Relaxed crystal structures

CaLa2Se4 (I-42d), relaxed in r2SCAN+rVV10:
{"group": "I-42d", "cell": {"a": 8.986, "c": 9.066}, "sites": [["Ca", "4a", 0, 0, 0], ["La", "8d", 0.3713, 0.25, 0.125], ["Se", "16e", 0.073, 0.18, 0.3025]]}

SrY2Se4 (Pnma), relaxed in r2SCAN+rVV10:
{"group": "Pnma", "cell": {"a": 12.524, "b": 4.127, "c": 14.901}, "sites": [["Sr", "4c", 0.2409, 0.25, 0.1648], ["Y", "4c", 0.0643, 0.25, 0.3896], ["Y", "4c", 0.0826, 0.25, 0.9017], ["Se", "4c", 0.09, 0.25, 0.5782], ["Se", "4c", 0.2939, 0.25, 0.8265], ["Se", "4c", 0.3692, 0.25, 0.5298], ["Se", "4c", 0.4747, 0.25, 0.2843]]}

BaY2Se4 (Pnma), relaxed in r2SCAN+rVV10:
{"group": "Pnma", "cell": {"a": 12.729, "b": 4.182, "c": 15.1}, "sites": [["Ba", "4c", 0.2408, 0.25, 0.1645], ["Y", "4c", 0.0648, 0.25, 0.3915], ["Y", "4c", 0.0795, 0.25, 0.9003], ["Se", "4c", 0.0855, 0.25, 0.5773], ["Se", "4c", 0.2935, 0.25, 0.8363], ["Se", "4c", 0.3733, 0.25, 0.5253], ["Se", "4c", 0.4762, 0.25, 0.2832]]}

CaBi2Se4 (R-3m), relaxed in r2SCAN+rVV10:
{"group": "R-3m", "cell": {"a": 4.159, "c": 39.674}, "sites": [["Ca", "3a", 0, 0, 0], ["Bi", "6c", 0, 0, 0.4257], ["Se", "6c", 0, 0, 0.131], ["Se", "6c", 0, 0, 0.2906]]}
